Relaxed structures from a DFT study of Ni on Si's site at the Si core of the basal 30° Shockley partial in SiC (P63mc)

They can include metastable forms and reference structures, such as a clean host or a free molecule. Learned potentials proposed many of the starting structures, and made any amorphous part.

The defect in the perfect supercell (C448NiSi447, charge +1, net moment 1 μB), relaxed in r2SCAN:
896
Lattice="18.6574 -20.1532 -1.5388 18.6574 20.1532 1.5388 0 0 12.3107" pbc="T T T"
Si 17.768 -17.629 0.006
C 17.77 -15.738 0.003
Si 15.991 -15.112 0.002
Si 21.324 -15.111 0.002
C 15.992 -13.226 0.002
C 21.323 -13.225 0.001
Si 14.215 -12.594 0.001
Si 19.546 -12.593 0.002
Si 24.878 -12.594 0.001
C 14.215 -10.701 0.001
C 19.546 -10.7 0.001
C 24.877 -10.7 0
Si 10.661 -10.078 0
Si 15.992 -10.076 0.001
Si 21.323 -10.076 0.001
Si 26.654 -10.077 0
C 10.66 -8.189 0
C 15.991 -8.188 0
C 21.323 -8.188 0
C 26.654 -8.188 0
Si 7.107 -7.561 -0.001
Si 12.438 -7.558 0
Si 17.769 -7.557 0.001
Si 23.1 -7.557 0
Si 28.43 -7.558 -0.001
C 7.103 -5.663 0
C 12.436 -5.663 0
C 17.768 -5.663 0
C 23.1 -5.663 0
C 28.432 -5.663 -0.001
Si 5.327 -5.044 -0.003
Si 10.66 -5.04 0
Si 15.991 -5.039 0
Si 21.323 -5.039 0
Si 26.653 -5.04 0
Si 31.982 -5.042 -0.002
C 5.321 -3.152 0.005
C 10.658 -3.151 0
C 15.991 -3.151 0
C 21.323 -3.151 0
C 26.655 -3.151 0
C 31.985 -3.152 -0.001
Si 3.545 -2.501 -0.023
Si 8.883 -2.518 0.001
Si 14.215 -2.52 0
Si 19.546 -2.52 0
Si 24.877 -2.52 0
Si 30.205 -2.519 -0.001
C 3.554 -0.619 0.002
C 8.883 -0.624 0.001
C 14.214 -0.626 0
C 19.546 -0.626 0
C 24.878 -0.626 0
C 30.209 -0.625 0.001
C 35.539 -0.627 0.005
Si 5.336 0.006 0.001
Si 10.662 -0.001 0
Si 15.992 -0.003 0
Si 21.323 -0.003 0
Si 26.654 -0.001 0
Si 31.983 0.002 0.001
C 18.656 -18.253 1.549
Si 20.436 -17.626 1.544
C 15.104 -15.738 1.541
C 20.435 -15.735 1.541
Si 18.657 -15.111 1.542
C 13.327 -13.226 1.54
C 18.657 -13.225 1.541
C 23.989 -13.225 1.54
Si 16.88 -12.593 1.54
Si 22.212 -12.593 1.54
C 11.549 -10.701 1.539
C 16.88 -10.7 1.54
C 22.212 -10.7 1.54
Si 13.326 -10.077 1.539
Si 18.657 -10.076 1.54
Si 23.989 -10.076 1.539
C 7.994 -8.189 1.538
C 13.326 -8.188 1.539
C 18.657 -8.188 1.539
C 23.989 -8.188 1.539
C 29.319 -8.189 1.538
Si 9.772 -7.559 1.539
Si 15.103 -7.557 1.539
Si 20.434 -7.557 1.539
Si 25.765 -7.557 1.539
C 9.769 -5.663 1.539
C 15.102 -5.663 1.539
C 20.434 -5.663 1.539
C 25.766 -5.663 1.538
C 31.097 -5.664 1.538
Si 7.994 -5.04 1.538
Si 13.326 -5.039 1.539
Si 18.657 -5.039 1.539
Si 23.988 -5.039 1.539
Si 29.318 -5.04 1.538
C 7.99 -3.15 1.539
C 13.325 -3.151 1.539
C 18.657 -3.151 1.539
C 23.989 -3.151 1.539
C 29.321 -3.151 1.539
Si 6.217 -2.514 1.539
Si 11.549 -2.519 1.539
Si 16.88 -2.52 1.539
Si 22.212 -2.52 1.539
Si 27.541 -2.52 1.539
Si 32.863 -2.518 1.538
C 6.218 -0.622 1.54
C 11.549 -0.625 1.539
C 16.88 -0.626 1.539
C 22.212 -0.626 1.539
C 27.543 -0.625 1.539
C 32.875 -0.624 1.54
Si 2.681 0.011 1.548
Si 7.999 0.002 1.54
Si 13.327 -0.002 1.539
Si 18.658 -0.003 1.539
Si 23.988 -0.002 1.539
Si 29.318 0 1.539
Si 34.646 0.009 1.541
C 2.67 1.897 1.543
C 7.996 1.889 1.54
C 13.326 1.887 1.539
C 18.657 1.886 1.538
C 23.989 1.886 1.539
C 29.32 1.888 1.54
C 34.65 1.891 1.542
Si 4.45 2.527 1.541
Si 9.775 2.52 1.539
Si 15.104 2.517 1.539
Si 20.434 2.516 1.538
Si 25.765 2.518 1.539
Si 31.095 2.521 1.54
C 4.444 4.418 1.541
C 9.773 4.414 1.539
C 15.103 4.412 1.538
C 20.434 4.411 1.538
C 25.766 4.412 1.539
C 31.096 4.414 1.54
Si 7.998 5.04 1.54
Si 13.327 5.035 1.539
Si 18.657 5.033 1.538
Si 23.988 5.034 1.538
Si 29.318 5.038 1.54
C 7.997 6.927 1.539
C 13.326 6.924 1.538
C 18.657 6.922 1.537
C 23.989 6.924 1.538
C 29.319 6.926 1.539
Si 11.55 7.556 1.539
Si 16.88 7.551 1.538
Si 22.212 7.551 1.537
Si 27.542 7.556 1.539
C 16.88 9.447 1.537
C 22.211 9.447 1.537
C 11.55 9.451 1.538
C 27.541 9.452 1.538
Si 13.326 10.072 1.538
Si 18.657 10.063 1.536
Si 23.988 10.07 1.537
C 13.327 11.962 1.537
C 18.657 11.954 1.535
C 23.987 11.962 1.537
Si 15.102 12.588 1.536
Si 20.436 12.575 1.532
C 15.105 14.487 1.537
C 20.435 14.47 1.529
Si 18.659 15.069 1.535
C 18.646 16.941 1.511
Si 18.654 20.149 1.539
Si 18.652 -20.137 1.561
C 0.898 -0.567 1.569
Si 16.872 17.64 1.554
Si 17.766 -17.624 3.087
C 17.768 -15.734 3.082
Si 15.991 -15.111 3.081
Si 21.324 -15.11 3.08
C 15.992 -13.225 3.079
C 21.323 -13.225 3.079
Si 14.214 -12.594 3.079
Si 19.546 -12.593 3.08
Si 24.878 -12.594 3.079
C 14.215 -10.7 3.078
C 19.546 -10.7 3.079
C 24.877 -10.7 3.078
Si 10.661 -10.078 3.078
Si 15.992 -10.076 3.079
Si 21.323 -10.075 3.079
Si 26.654 -10.077 3.078
C 10.66 -8.189 3.077
C 15.991 -8.188 3.078
C 21.323 -8.188 3.078
C 26.654 -8.188 3.078
Si 7.107 -7.56 3.077
Si 12.438 -7.558 3.078
Si 17.769 -7.557 3.078
Si 23.1 -7.557 3.078
Si 28.43 -7.558 3.077
C 7.102 -5.663 3.076
C 12.436 -5.663 3.078
C 17.768 -5.663 3.078
C 23.1 -5.663 3.078
C 28.432 -5.663 3.077
Si 5.326 -5.043 3.077
Si 10.66 -5.039 3.078
Si 15.991 -5.039 3.078
Si 21.323 -5.039 3.078
Si 26.653 -5.039 3.077
Si 31.982 -5.041 3.076
C 5.32 -3.151 3.072
C 10.658 -3.151 3.077
C 15.991 -3.151 3.078
C 21.323 -3.151 3.078
C 26.655 -3.151 3.078
C 31.985 -3.151 3.077
Si 3.543 -2.499 3.094
Si 8.883 -2.518 3.077
Si 14.215 -2.52 3.078
Si 19.546 -2.52 3.078
Si 24.877 -2.52 3.078
Si 30.205 -2.519 3.078
C 3.557 -0.617 3.086
C 8.883 -0.624 3.078
C 14.214 -0.626 3.078
C 19.546 -0.626 3.078
C 24.878 -0.626 3.078
C 30.209 -0.625 3.078
C 35.537 -0.616 3.081
Si 5.338 0.006 3.081
Si 10.662 -0.001 3.078
Si 15.992 -0.003 3.078
Si 21.323 -0.003 3.078
Si 26.654 -0.001 3.078
Si 31.982 0.002 3.079
C 5.333 1.891 3.08
C 10.661 1.887 3.078
C 15.992 1.886 3.078
C 21.323 1.886 3.077
C 26.654 1.887 3.078
C 31.985 1.889 3.079
Si 7.111 2.523 3.079
Si 12.439 2.518 3.078
Si 17.769 2.516 3.077
Si 23.1 2.517 3.078
Si 28.43 2.519 3.078
Si 33.759 2.524 3.081
C 7.109 4.415 3.079
C 12.438 4.412 3.078
C 17.769 4.411 3.077
C 23.1 4.412 3.077
C 28.431 4.413 3.078
Si 5.333 5.042 3.08
Si 10.662 5.037 3.078
Si 15.992 5.034 3.077
Si 21.323 5.033 3.077
Si 26.653 5.036 3.078
Si 31.983 5.04 3.079
C 10.662 6.926 3.078
C 15.992 6.923 3.077
C 21.323 6.923 3.077
C 26.654 6.925 3.078
Si 19.546 7.55 3.076
Si 8.885 7.558 3.078
Si 14.214 7.553 3.077
Si 24.877 7.554 3.077
Si 30.207 7.558 3.078
C 14.214 9.449 3.077
C 19.546 9.446 3.076
C 8.885 9.452 3.078
C 24.876 9.45 3.077
Si 10.661 10.075 3.077
Si 15.99 10.067 3.076
Si 21.323 10.064 3.076
Si 26.654 10.074 3.077
C 15.99 11.958 3.075
C 21.322 11.956 3.075
Si 12.437 12.593 3.076
Si 17.765 12.576 3.074
Si 23.099 12.584 3.076
C 17.765 14.473 3.071
C 23.097 14.486 3.075
Si 15.988 15.105 3.075
Si 21.306 15.081 3.07
C 15.987 16.999 3.078
C 21.342 16.972 3.074
Ni 19.537 17.652 3.055
Si 18.655 -20.145 4.626
C 18.658 -18.261 4.622
Si 20.435 -17.627 4.621
C 15.104 -15.738 4.619
C 20.435 -15.736 4.619
Si 18.658 -15.11 4.621
C 13.327 -13.226 4.618
C 18.658 -13.224 4.619
C 23.989 -13.225 4.618
Si 16.88 -12.593 4.618
Si 22.212 -12.593 4.618
C 11.549 -10.701 4.617
C 16.88 -10.7 4.618
C 22.212 -10.7 4.617
Si 13.326 -10.077 4.617
Si 18.657 -10.076 4.618
Si 23.988 -10.076 4.617
C 7.994 -8.189 4.615
C 13.326 -8.188 4.617
C 18.657 -8.188 4.617
C 23.989 -8.188 4.617
C 29.32 -8.189 4.616
Si 9.772 -7.559 4.616
Si 15.103 -7.557 4.617
Si 20.434 -7.557 4.617
Si 25.765 -7.557 4.616
C 9.769 -5.663 4.616
C 15.102 -5.663 4.617
C 20.434 -5.663 4.617
C 25.766 -5.663 4.616
C 31.098 -5.664 4.615
Si 7.994 -5.04 4.616
Si 13.326 -5.039 4.617
Si 18.657 -5.039 4.617
Si 23.988 -5.039 4.617
Si 29.318 -5.04 4.616
C 7.99 -3.151 4.614
C 13.325 -3.151 4.617
C 18.657 -3.151 4.617
C 23.989 -3.151 4.617
C 29.321 -3.151 4.617
Si 6.217 -2.515 4.62
Si 11.549 -2.519 4.616
Si 16.88 -2.52 4.617
Si 22.212 -2.52 4.617
Si 27.542 -2.52 4.617
Si 32.87 -2.515 4.612
C 0.891 -0.615 4.627
C 6.219 -0.623 4.619
C 11.549 -0.625 4.617
C 16.88 -0.626 4.617
C 22.212 -0.626 4.616
C 27.544 -0.625 4.617
C 32.873 -0.623 4.617
Si 2.669 0.013 4.624
Si 7.999 0.001 4.618
Si 13.327 -0.002 4.617
Si 18.658 -0.003 4.616
Si 23.988 -0.002 4.617
Si 29.318 0 4.617
Si 34.645 0.007 4.623
C 2.667 1.894 4.621
C 7.996 1.888 4.618
C 13.326 1.887 4.617
C 18.657 1.886 4.616
C 23.989 1.886 4.617
C 29.32 1.888 4.617
C 34.649 1.892 4.621
Si 4.446 2.525 4.62
Si 9.775 2.52 4.617
Si 15.104 2.517 4.616
Si 20.434 2.516 4.616
Si 25.765 2.518 4.617
Si 31.095 2.521 4.618
C 4.443 4.417 4.618
C 9.773 4.414 4.617
C 15.103 4.412 4.616
C 20.434 4.411 4.616
C 25.766 4.412 4.617
C 31.096 4.414 4.618
Si 7.998 5.039 4.618
Si 13.327 5.035 4.617
Si 18.657 5.033 4.616
Si 23.988 5.034 4.616
Si 29.318 5.038 4.617
C 7.997 6.927 4.617
C 13.326 6.925 4.616
C 18.657 6.923 4.615
C 23.989 6.924 4.616
C 29.319 6.926 4.617
Si 11.55 7.556 4.617
Si 16.88 7.551 4.615
Si 22.212 7.551 4.616
Si 27.542 7.556 4.616
C 16.88 9.448 4.615
C 22.211 9.448 4.615
C 11.55 9.451 4.616
C 27.541 9.452 4.616
Si 13.326 10.072 4.615
Si 18.657 10.065 4.615
Si 23.988 10.07 4.615
C 13.327 11.963 4.615
C 18.657 11.957 4.613
C 23.987 11.962 4.615
Si 15.102 12.59 4.614
Si 20.436 12.579 4.616
C 15.105 14.488 4.614
C 20.435 14.478 4.615
Si 18.664 15.086 4.595
C 18.647 16.982 4.634
Si 16.866 17.656 4.598
C 17.771 14.49 6.15
Si 15.993 15.111 6.149
Si 17.768 -17.629 6.161
C 17.769 -15.738 6.159
Si 15.992 -15.112 6.158
Si 21.324 -15.111 6.158
C 15.992 -13.226 6.157
C 21.323 -13.225 6.157
Si 14.215 -12.594 6.156
Si 19.546 -12.593 6.157
Si 24.877 -12.594 6.156
C 14.215 -10.701 6.156
C 19.546 -10.7 6.157
C 24.877 -10.7 6.156
Si 10.661 -10.078 6.155
Si 15.992 -10.076 6.156
Si 21.323 -10.075 6.156
Si 26.654 -10.077 6.155
C 10.66 -8.189 6.155
C 15.991 -8.188 6.156
C 21.323 -8.188 6.156
C 26.654 -8.188 6.155
Si 7.108 -7.56 6.155
Si 12.438 -7.558 6.155
Si 17.769 -7.557 6.156
Si 23.1 -7.557 6.155
Si 28.43 -7.558 6.155
C 7.105 -5.664 6.155
C 12.436 -5.663 6.155
C 17.768 -5.663 6.156
C 23.1 -5.663 6.155
C 28.432 -5.663 6.155
Si 5.332 -5.041 6.155
Si 10.66 -5.04 6.155
Si 15.991 -5.039 6.156
Si 21.323 -5.039 6.155
Si 26.654 -5.039 6.155
Si 31.985 -5.041 6.153
C 5.33 -3.151 6.156
C 10.658 -3.151 6.154
C 15.991 -3.151 6.155
C 21.323 -3.151 6.155
C 26.656 -3.151 6.156
C 31.991 -3.151 6.153
Si 3.559 -2.516 6.16
Si 8.883 -2.519 6.155
Si 14.214 -2.52 6.155
Si 19.546 -2.52 6.155
Si 24.877 -2.52 6.155
Si 30.208 -2.518 6.154
C 3.554 -0.623 6.158
C 8.883 -0.625 6.156
C 14.214 -0.626 6.155
C 19.546 -0.626 6.155
C 24.878 -0.626 6.155
C 30.209 -0.625 6.156
C 35.539 -0.622 6.158
Si 5.333 0.004 6.158
Si 10.662 -0.001 6.156
Si 15.992 -0.003 6.155
Si 21.323 -0.003 6.155
Si 26.654 -0.001 6.155
Si 31.983 0.001 6.157
C 5.331 1.89 6.157
C 10.661 1.887 6.156
C 15.992 1.886 6.155
C 21.323 1.886 6.155
C 26.654 1.887 6.156
C 31.985 1.888 6.157
Si 7.11 2.522 6.157
Si 12.439 2.518 6.156
Si 17.769 2.516 6.155
Si 23.1 2.517 6.155
Si 28.43 2.519 6.156
Si 33.759 2.523 6.159
C 7.108 4.415 6.156
C 12.438 4.413 6.155
C 17.769 4.411 6.155
C 23.1 4.412 6.155
C 28.431 4.413 6.156
Si 5.332 5.041 6.157
Si 10.662 5.037 6.156
Si 15.992 5.034 6.155
Si 21.323 5.033 6.155
Si 26.654 5.036 6.155
Si 31.983 5.039 6.157
C 10.662 6.926 6.155
C 15.992 6.924 6.155
C 21.323 6.923 6.154
C 26.654 6.925 6.155
Si 8.885 7.558 6.156
Si 14.215 7.554 6.155
Si 19.546 7.551 6.154
Si 24.877 7.554 6.155
Si 30.207 7.558 6.156
C 19.546 9.448 6.154
C 8.885 9.452 6.155
C 14.216 9.451 6.154
C 24.876 9.45 6.154
Si 10.661 10.075 6.155
Si 15.992 10.07 6.154
Si 21.324 10.068 6.154
Si 26.654 10.074 6.155
C 15.993 11.963 6.153
C 21.323 11.959 6.154
Si 12.438 12.594 6.154
Si 17.77 12.585 6.151
Si 23.1 12.59 6.155
C 23.097 14.489 6.154
Si 21.324 15.109 6.154
C 16.003 17.002 6.152
C 21.324 17.003 6.159
Si 19.567 17.658 6.157
Si 18.656 -20.151 7.697
C 18.659 -18.265 7.699
Si 20.435 -17.629 7.697
C 15.104 -15.739 7.697
C 20.435 -15.738 7.696
Si 18.658 -15.112 7.697
C 13.327 -13.227 7.695
C 18.658 -13.226 7.696
C 23.989 -13.226 7.695
Si 16.88 -12.594 7.696
Si 22.212 -12.593 7.696
C 11.549 -10.701 7.694
C 16.88 -10.7 7.695
C 22.212 -10.7 7.695
Si 13.326 -10.077 7.695
Si 18.657 -10.076 7.695
Si 23.988 -10.076 7.695
C 7.995 -8.19 7.693
C 13.326 -8.188 7.694
C 18.657 -8.188 7.695
C 23.989 -8.188 7.694
C 29.32 -8.189 7.693
Si 9.773 -7.559 7.694
Si 15.103 -7.557 7.695
Si 20.434 -7.557 7.695
Si 25.765 -7.557 7.694
C 9.771 -5.663 7.694
C 15.102 -5.663 7.695
C 20.434 -5.663 7.694
C 25.766 -5.663 7.694
C 31.099 -5.663 7.692
Si 7.996 -5.041 7.694
Si 13.325 -5.04 7.694
Si 18.657 -5.039 7.694
Si 23.988 -5.039 7.694
Si 29.32 -5.04 7.693
C 7.994 -3.151 7.694
C 13.324 -3.151 7.694
C 18.657 -3.151 7.694
C 23.989 -3.151 7.694
C 29.324 -3.151 7.694
Si 6.222 -2.518 7.694
Si 11.548 -2.52 7.694
Si 16.88 -2.52 7.694
Si 22.212 -2.52 7.694
Si 27.543 -2.52 7.694
Si 32.874 -2.518 7.694
C 0.89 -0.624 7.699
C 6.218 -0.624 7.696
C 11.548 -0.625 7.695
C 16.88 -0.626 7.694
C 22.212 -0.626 7.694
C 27.544 -0.625 7.694
C 32.875 -0.624 7.695
Si 2.667 0.005 7.698
Si 7.998 0.001 7.695
Si 13.327 -0.002 7.694
Si 18.658 -0.003 7.694
Si 23.989 -0.002 7.694
Si 29.319 -0.001 7.695
Si 34.648 0.003 7.697
C 2.666 1.89 7.697
C 7.996 1.888 7.695
C 13.326 1.887 7.694
C 18.657 1.886 7.694
C 23.989 1.886 7.694
C 29.32 1.887 7.695
C 34.65 1.889 7.698
Si 4.444 2.523 7.696
Si 9.774 2.519 7.695
Si 15.104 2.517 7.694
Si 20.434 2.516 7.694
Si 25.765 2.518 7.694
Si 31.095 2.52 7.696
C 4.443 4.416 7.696
C 9.773 4.413 7.695
C 15.103 4.412 7.694
C 20.434 4.411 7.694
C 25.766 4.412 7.694
C 31.096 4.414 7.696
Si 7.997 5.039 7.695
Si 13.327 5.036 7.694
Si 18.657 5.033 7.693
Si 23.988 5.035 7.694
Si 29.318 5.038 7.695
C 7.996 6.927 7.695
C 13.327 6.925 7.694
C 18.657 6.923 7.693
C 23.989 6.924 7.694
C 29.319 6.926 7.695
Si 11.55 7.556 7.694
Si 16.88 7.553 7.693
Si 22.212 7.552 7.693
Si 27.542 7.556 7.694
C 16.881 9.45 7.692
C 22.212 9.448 7.693
C 11.551 9.452 7.694
C 27.541 9.452 7.694
Si 13.327 10.073 7.693
Si 18.658 10.069 7.692
Si 23.989 10.072 7.693
C 13.328 11.964 7.693
C 18.658 11.962 7.691
C 23.987 11.963 7.693
Si 15.104 12.592 7.692
Si 20.435 12.589 7.692
C 15.108 14.491 7.69
C 20.435 14.489 7.691
Si 18.662 15.11 7.689
C 18.658 17.002 7.688
Si 16.882 17.64 7.693
Si 17.768 -17.632 9.235
C 17.77 -15.74 9.237
Si 15.992 -15.113 9.236
Si 21.324 -15.112 9.235
C 15.993 -13.227 9.235
C 21.323 -13.226 9.235
Si 14.215 -12.595 9.234
Si 19.546 -12.593 9.235
Si 24.878 -12.594 9.234
C 14.215 -10.701 9.234
C 19.546 -10.7 9.234
C 24.877 -10.7 9.233
Si 10.661 -10.078 9.233
Si 15.992 -10.076 9.234
Si 21.323 -10.076 9.234
Si 26.654 -10.077 9.233
C 10.66 -8.189 9.233
C 15.991 -8.188 9.234
C 21.323 -8.188 9.233
C 26.654 -8.188 9.233
Si 7.108 -7.56 9.232
Si 12.438 -7.558 9.233
Si 17.769 -7.557 9.233
Si 23.1 -7.557 9.233
Si 28.43 -7.558 9.232
C 7.106 -5.664 9.232
C 12.436 -5.663 9.233
C 17.768 -5.663 9.233
C 23.1 -5.663 9.233
C 28.432 -5.663 9.232
Si 5.332 -5.042 9.23
Si 10.66 -5.04 9.233
Si 15.991 -5.039 9.233
Si 21.323 -5.039 9.233
Si 26.654 -5.039 9.232
Si 31.985 -5.041 9.232
C 5.33 -3.151 9.232
C 10.658 -3.151 9.234
C 15.991 -3.151 9.233
C 21.323 -3.151 9.233
C 26.656 -3.151 9.232
C 31.991 -3.152 9.233
Si 3.56 -2.518 9.226
Si 8.883 -2.519 9.233
Si 14.214 -2.52 9.233
Si 19.546 -2.52 9.233
Si 24.877 -2.52 9.233
Si 30.208 -2.519 9.234
C 3.553 -0.624 9.236
C 8.883 -0.625 9.234
C 14.214 -0.626 9.233
C 19.546 -0.626 9.233
C 24.878 -0.626 9.233
C 30.21 -0.625 9.234
C 35.54 -0.625 9.236
Si 5.332 0.003 9.234
Si 10.662 -0.001 9.234
Si 15.992 -0.003 9.233
Si 21.323 -0.003 9.233
Si 26.654 -0.001 9.233
Si 31.983 0.001 9.234
C 5.331 1.889 9.235
C 10.661 1.887 9.233
C 15.992 1.886 9.233
C 21.323 1.886 9.233
C 26.654 1.887 9.233
C 31.985 1.888 9.235
Si 7.11 2.521 9.234
Si 12.439 2.518 9.233
Si 17.769 2.516 9.233
Si 23.1 2.517 9.233
Si 28.43 2.519 9.234
Si 33.76 2.522 9.236
C 7.108 4.415 9.234
C 12.438 4.413 9.233
C 17.769 4.411 9.232
C 23.1 4.412 9.233
C 28.431 4.413 9.234
Si 5.332 5.041 9.234
Si 10.662 5.037 9.233
Si 15.992 5.034 9.232
Si 21.323 5.033 9.232
Si 26.653 5.036 9.233
Si 31.983 5.039 9.235
C 10.662 6.926 9.233
C 15.992 6.924 9.232
C 21.323 6.923 9.232
C 26.654 6.925 9.233
Si 8.885 7.558 9.233
Si 14.215 7.554 9.232
Si 19.546 7.551 9.231
Si 24.877 7.554 9.232
Si 30.207 7.557 9.234
C 19.547 9.448 9.23
C 8.885 9.452 9.233
C 14.216 9.451 9.232
C 24.877 9.45 9.232
Si 10.662 10.075 9.232
Si 15.992 10.071 9.231
Si 21.323 10.069 9.231
Si 26.654 10.074 9.232
C 15.993 11.963 9.23
C 21.323 11.961 9.23
Si 12.438 12.594 9.232
Si 17.769 12.59 9.229
Si 23.101 12.591 9.231
C 17.772 14.489 9.227
C 23.099 14.489 9.231
Si 15.994 15.112 9.23
Si 21.325 15.11 9.23
C 15.997 17.002 9.232
C 21.324 17.001 9.232
Si 19.555 17.64 9.233
C 18.66 -18.267 10.779
Si 20.437 -17.629 10.775
C 15.104 -15.739 10.774
C 20.435 -15.738 10.774
Si 18.658 -15.112 10.775
C 13.327 -13.227 10.773
C 18.658 -13.226 10.774
C 23.989 -13.225 10.773
Si 16.88 -12.594 10.773
Si 22.212 -12.593 10.773
C 11.549 -10.701 10.772
C 16.88 -10.7 10.773
C 22.212 -10.7 10.773
Si 13.326 -10.077 10.772
Si 18.657 -10.076 10.773
Si 23.989 -10.076 10.772
C 7.994 -8.189 10.771
C 13.326 -8.189 10.772
C 18.657 -8.188 10.772
C 23.989 -8.188 10.772
C 29.32 -8.189 10.771
Si 9.773 -7.559 10.772
Si 15.103 -7.557 10.772
Si 20.434 -7.557 10.772
Si 25.765 -7.558 10.772
C 9.77 -5.663 10.772
C 15.102 -5.663 10.772
C 20.434 -5.663 10.772
C 25.766 -5.663 10.771
C 31.098 -5.664 10.77
Si 7.994 -5.041 10.771
Si 13.326 -5.039 10.772
Si 18.657 -5.039 10.772
Si 23.988 -5.039 10.772
Si 29.318 -5.04 10.771
C 7.99 -3.151 10.775
C 13.325 -3.151 10.772
C 18.657 -3.151 10.772
C 23.989 -3.151 10.771
C 29.321 -3.151 10.771
Si 6.217 -2.515 10.768
Si 11.549 -2.519 10.772
Si 16.88 -2.52 10.772
Si 22.212 -2.52 10.772
Si 27.542 -2.52 10.771
Si 32.871 -2.517 10.775
C 0.89 -0.628 10.777
C 6.218 -0.624 10.773
C 11.549 -0.625 10.772
C 16.88 -0.626 10.772
C 22.212 -0.626 10.772
C 27.544 -0.625 10.772
C 32.875 -0.625 10.774
Si 2.667 0.008 10.773
Si 7.998 0.001 10.773
Si 13.327 -0.002 10.772
Si 18.658 -0.003 10.772
Si 23.988 -0.002 10.772
Si 29.318 0 10.772
Si 34.648 0.001 10.772
C 2.666 1.891 10.774
C 7.996 1.888 10.773
C 13.326 1.887 10.772
C 18.657 1.886 10.771
C 23.989 1.886 10.772
C 29.32 1.888 10.773
C 34.651 1.887 10.776
Si 4.445 2.524 10.773
Si 9.774 2.519 10.772
Si 15.104 2.517 10.772
Si 20.434 2.516 10.771
Si 25.765 2.518 10.772
Si 31.095 2.52 10.773
C 4.443 4.415 10.773
C 9.773 4.413 10.772
C 15.103 4.412 10.771
C 20.434 4.411 10.771
C 25.766 4.412 10.772
C 31.096 4.414 10.773
Si 7.997 5.039 10.772
Si 13.327 5.035 10.771
Si 18.657 5.033 10.771
Si 23.988 5.035 10.771
Si 29.318 5.038 10.773
C 7.997 6.927 10.772
C 13.326 6.925 10.771
C 18.657 6.923 10.77
C 23.989 6.924 10.771
C 29.319 6.926 10.772
Si 11.55 7.556 10.772
Si 16.88 7.552 10.77
Si 22.212 7.552 10.77
Si 27.542 7.556 10.772
C 16.881 9.449 10.77
C 22.212 9.448 10.769
C 11.55 9.451 10.771
C 27.541 9.451 10.771
Si 13.326 10.073 10.771
Si 18.658 10.067 10.769
Si 23.989 10.071 10.77
C 13.328 11.963 10.77
C 18.659 11.958 10.767
C 23.988 11.962 10.77
Si 15.103 12.591 10.769
Si 20.435 12.587 10.768
C 15.106 14.489 10.769
C 20.435 14.486 10.768
Si 18.659 15.105 10.769
C 18.657 16.997 10.773
Si 16.882 17.636 10.772
C 5.332 1.89 12.312
C 10.661 1.887 12.311
C 15.992 1.886 12.31
C 21.323 1.886 12.31
C 26.654 1.887 12.311
C 31.985 1.888 12.312
Si 7.111 2.522 12.311
Si 12.439 2.518 12.311
Si 17.769 2.516 12.31
Si 23.1 2.517 12.31
Si 28.43 2.519 12.311
Si 33.759 2.523 12.313
C 7.108 4.415 12.311
C 12.438 4.412 12.31
C 17.769 4.411 12.31
C 23.1 4.412 12.31
C 28.431 4.413 12.311
Si 5.333 5.042 12.311
Si 10.662 5.037 12.311
Si 15.992 5.034 12.31
Si 21.323 5.033 12.31
Si 26.653 5.036 12.311
Si 31.983 5.039 12.312
C 10.662 6.926 12.311
C 15.992 6.923 12.309
C 21.323 6.923 12.309
C 26.654 6.925 12.31
Si 8.885 7.558 12.311
Si 14.215 7.553 12.31
Si 19.546 7.55 12.309
Si 24.877 7.554 12.31
Si 30.207 7.557 12.311
C 14.214 9.449 12.31
C 19.546 9.447 12.308
C 8.885 9.452 12.311
C 24.876 9.45 12.309
Si 10.661 10.075 12.31
Si 15.99 10.068 12.309
Si 21.324 10.066 12.307
Si 26.654 10.074 12.31
C 15.99 11.958 12.308
C 21.324 11.956 12.306
Si 12.438 12.593 12.309
Si 17.767 12.577 12.304
Si 23.1 12.589 12.308
C 17.766 14.473 12.3
C 23.098 14.487 12.308
Si 15.993 15.105 12.309
Si 21.325 15.104 12.305
C 16.002 16.997 12.311
C 21.326 16.998 12.303
Si 19.566 17.64 12.307
